Relaxed structures from a DFT study of Al at the Σ5 (210)[001] symmetric tilt grain boundary in fcc Cu

They can include metastable forms and reference structures, such as a clean host or a free molecule. Learned potentials proposed many of the starting structures, and made any amorphous part.

A bicrystal and its third vector (AlCu179), relaxed in r2SCAN:
180
Lattice="10.727 0 0.0001 3.5757 7.9954 0.0002 0.0001 0.0006 24.7012" pbc="T T T"
Cu 2.682 3.901 -0.001
Cu 6.258 3.899 -0.001
Cu 9.836 3.9 0
Cu 4.471 7.895 -0.001
Cu 8.045 7.898 -0.001
Cu 11.623 7.896 0
Cu 4.468 2.354 1.133
Cu 8.045 2.354 1.133
Cu 11.621 2.354 1.133
Cu 6.256 6.351 1.133
Cu 9.832 6.352 1.133
Cu 13.409 6.351 1.133
Cu 2.681 0.766 1.669
Cu 6.256 0.766 1.668
Cu 9.834 0.765 1.668
Cu 4.469 4.763 1.67
Cu 8.044 4.764 1.668
Cu 11.621 4.764 1.671
Cu 2.682 3.199 2.56
Cu 6.257 3.199 2.56
Cu 9.833 3.2 2.56
Cu 4.47 7.197 2.561
Cu 8.044 7.197 2.561
Cu 11.621 7.197 2.561
Cu 0.895 1.56 3.401
Cu 4.469 1.559 3.401
Cu 8.044 1.56 3.4
Cu 2.682 5.557 3.404
Cu 6.257 5.557 3.402
Cu 9.832 5.557 3.403
Cu 4.468 3.978 4.154
Cu 8.044 3.979 4.153
Cu 11.621 3.978 4.154
Cu 6.256 7.976 4.155
Cu 9.832 7.977 4.153
Cu 13.409 7.977 4.153
Cu 2.682 2.38 4.965
Cu 6.256 2.381 4.964
Cu 9.833 2.381 4.964
Cu 4.47 6.378 4.967
Cu 8.044 6.379 4.966
Cu 11.621 6.378 4.967
Cu 0.893 0.778 5.779
Cu 4.469 0.778 5.78
Cu 8.045 0.778 5.778
Cu 2.681 4.773 5.784
Cu 6.256 4.775 5.782
Cu 9.834 4.775 5.782
Cu 4.468 3.182 6.558
Cu 8.044 3.183 6.556
Cu 11.621 3.179 6.556
Cu 6.256 7.181 6.558
Cu 9.832 7.178 6.555
Cu 13.408 7.178 6.555
Cu 2.68 1.578 7.372
Cu 6.258 1.58 7.368
Cu 9.83 1.58 7.368
Cu 4.466 5.574 7.375
Cu 8.045 5.576 7.372
Cu 11.621 5.573 7.375
Cu 2.68 3.973 8.19
Cu 6.257 3.978 8.185
Cu 9.833 3.978 8.184
Cu 4.464 7.977 8.179
Cu 8.048 7.977 8.179
Cu 11.621 7.975 8.176
Cu 4.471 2.399 8.937
Cu 8.045 2.403 8.938
Cu 11.616 2.398 8.937
Cu 6.254 6.397 8.932
Cu 9.837 6.397 8.938
Cu 13.404 6.395 8.94
Cu 2.68 0.763 9.774
Cu 6.268 0.765 9.769
Cu 9.821 0.764 9.769
Cu 4.467 4.753 9.785
Cu 8.046 4.766 9.777
Cu 11.618 4.752 9.785
Cu 2.68 3.187 10.683
Cu 6.267 3.207 10.67
Cu 9.822 3.201 10.669
Cu 4.451 7.191 10.657
Cu 8.06 7.197 10.654
Cu 11.622 7.192 10.67
Cu 0.871 1.611 11.21
Cu 4.492 1.615 11.209
Cu 8.044 1.608 11.215
Cu 2.677 5.596 11.215
Cu 6.259 5.621 11.212
Cu 9.834 5.607 11.214
Al 2.681 0.093 12.35
Cu 6.263 0.059 12.35
Cu 9.822 0.054 12.35
Cu 4.477 4.062 12.35
Cu 8.043 4.068 12.35
Cu 11.607 4.057 12.35
Cu 0.871 1.611 13.491
Cu 4.492 1.616 13.491
Cu 8.044 1.609 13.485
Cu 2.677 5.596 13.486
Cu 6.259 5.622 13.488
Cu 9.834 5.608 13.486
Cu 2.68 3.187 14.017
Cu 6.267 3.207 14.031
Cu 9.822 3.201 14.031
Cu 4.451 7.191 14.043
Cu 8.06 7.197 14.047
Cu 11.622 7.192 14.03
Cu 2.68 0.763 14.927
Cu 6.268 0.766 14.931
Cu 9.821 0.764 14.931
Cu 4.467 4.753 14.916
Cu 8.046 4.766 14.923
Cu 11.619 4.752 14.916
Cu 4.472 2.399 15.763
Cu 8.045 2.403 15.763
Cu 11.616 2.398 15.763
Cu 6.255 6.397 15.768
Cu 9.837 6.398 15.763
Cu 13.404 6.395 15.761
Cu 2.68 3.973 16.51
Cu 6.257 3.979 16.515
Cu 9.834 3.978 16.516
Cu 4.465 7.977 16.522
Cu 8.048 7.978 16.522
Cu 11.621 7.975 16.524
Cu 2.681 1.578 17.328
Cu 6.258 1.58 17.332
Cu 9.831 1.581 17.333
Cu 4.466 5.575 17.325
Cu 8.046 5.577 17.328
Cu 11.621 5.573 17.325
Cu 4.468 3.182 18.142
Cu 8.044 3.184 18.144
Cu 11.621 3.18 18.144
Cu 6.256 7.181 18.142
Cu 9.832 7.179 18.145
Cu 13.408 7.178 18.145
Cu 0.893 0.778 18.921
Cu 4.469 0.779 18.921
Cu 8.045 0.779 18.922
Cu 2.682 4.773 18.916
Cu 6.256 4.776 18.918
Cu 9.834 4.775 18.919
Cu 2.682 2.381 19.735
Cu 6.256 2.382 19.736
Cu 9.833 2.382 19.737
Cu 4.47 6.379 19.733
Cu 8.044 6.379 19.734
Cu 11.621 6.379 19.734
Cu 4.469 3.979 20.546
Cu 8.044 3.979 20.547
Cu 11.621 3.979 20.546
Cu 6.257 7.977 20.545
Cu 9.832 7.977 20.547
Cu 13.409 7.978 20.547
Cu 0.895 1.561 21.299
Cu 4.469 1.56 21.3
Cu 8.044 1.561 21.3
Cu 2.682 5.558 21.296
Cu 6.257 5.558 21.298
Cu 9.832 5.558 21.297
Cu 2.682 3.2 22.14
Cu 6.257 3.2 22.141
Cu 9.834 3.2 22.141
Cu 4.47 7.198 22.139
Cu 8.044 7.197 22.139
Cu 11.621 7.198 22.139
Cu 2.681 0.766 23.031
Cu 6.256 0.766 23.032
Cu 9.834 0.766 23.032
Cu 4.469 4.764 23.031
Cu 8.045 4.764 23.032
Cu 11.621 4.764 23.029
Cu 4.468 2.355 23.568
Cu 8.045 2.355 23.568
Cu 11.621 2.355 23.568
Cu 6.257 6.352 23.567
Cu 9.832 6.352 23.567
Cu 13.409 6.352 23.567

A bicrystal and its third vector (AlCu59), relaxed in r2SCAN:
60
Lattice="5.3635 -3.9977 -0.0002 1.7878 3.9977 0.0001 0 0.0009 24.7921" pbc="T T T"
Cu 0.89 -0.082 0
Cu 4.464 -0.084 0
Cu 2.677 -1.633 1.135
Cu 6.256 -1.633 1.135
Cu 4.466 -3.221 1.678
Cu 2.678 0.776 1.679
Cu 4.467 -0.786 2.564
Cu 2.68 3.211 2.567
Cu 0.893 1.574 3.408
Cu 4.467 1.573 3.407
Cu 2.681 -0.007 4.163
Cu 6.256 -0.006 4.164
Cu 4.469 -1.604 4.973
Cu 2.682 2.393 4.976
Cu 0.895 0.791 5.789
Cu 4.469 0.791 5.789
Cu 2.682 -0.806 6.568
Cu 6.26 -0.806 6.569
Cu 4.473 -2.407 7.379
Cu 2.682 1.588 7.387
Cu 0.899 -0.009 8.192
Cu 4.47 -0.009 8.188
Cu 2.683 -1.589 8.953
Cu 6.261 -1.588 8.958
Cu 4.475 -3.217 9.779
Cu 2.684 0.773 9.805
Cu 4.492 -0.769 10.667
Cu 2.666 3.201 10.686
Cu 0.871 1.615 11.25
Cu 4.501 1.649 11.248
Al 2.696 0.112 12.396
Cu 6.254 0.061 12.396
Cu 0.871 1.616 13.543
Cu 4.501 1.649 13.545
Cu 4.492 -0.769 14.126
Cu 2.666 3.202 14.106
Cu 4.475 -3.216 15.013
Cu 2.684 0.774 14.988
Cu 2.683 -1.588 15.839
Cu 6.261 -1.587 15.834
Cu 0.899 -0.008 16.601
Cu 4.47 -0.008 16.605
Cu 4.473 -2.406 17.413
Cu 2.683 1.589 17.405
Cu 2.682 -0.804 18.225
Cu 6.259 -0.804 18.224
Cu 0.895 0.792 19.004
Cu 4.469 0.792 19.003
Cu 4.469 -1.602 19.819
Cu 2.682 2.395 19.817
Cu 2.681 -0.005 20.629
Cu 6.256 -0.004 20.629
Cu 0.893 1.576 21.384
Cu 4.467 1.575 21.386
Cu 4.466 -0.784 22.228
Cu 2.68 3.214 22.226
Cu 4.465 -3.219 23.115
Cu 2.678 0.778 23.113
Cu 2.677 -1.63 23.658
Cu 6.256 -1.631 23.657

A bicrystal and its third vector (AlCu29), relaxed in r2SCAN:
30
Lattice="3.5757 0 0 -1.7878 3.9977 0.0003 -0.0002 0.0016 24.9192" pbc="T T T"
Cu -0.896 3.909 0.001
Cu 0.892 2.353 1.137
Cu 2.68 0.765 1.692
Cu -0.896 3.201 2.574
Cu 0.892 1.567 3.416
Cu 0.892 3.984 4.176
Cu -0.896 2.387 4.991
Cu 0.892 0.785 5.802
Cu 0.892 3.184 6.588
Cu 2.68 1.58 7.403
Cu -0.896 3.98 8.207
Cu 0.892 2.397 8.981
Cu 2.68 0.774 9.822
Cu -0.896 3.217 10.685
Cu 0.892 1.643 11.298
Al 2.68 0.096 12.461
Cu 0.892 1.645 13.622
Cu -0.896 3.219 14.237
Cu 2.68 0.776 15.1
Cu 0.892 2.4 15.94
Cu -0.896 3.983 16.714
Cu 2.68 1.583 17.518
Cu 0.892 3.187 18.333
Cu 0.892 0.787 19.119
Cu -0.896 2.39 19.93
Cu 0.892 3.986 20.744
Cu 0.892 1.57 21.505
Cu -0.896 3.204 22.347
Cu 2.68 0.768 23.229
Cu 0.892 2.356 23.784
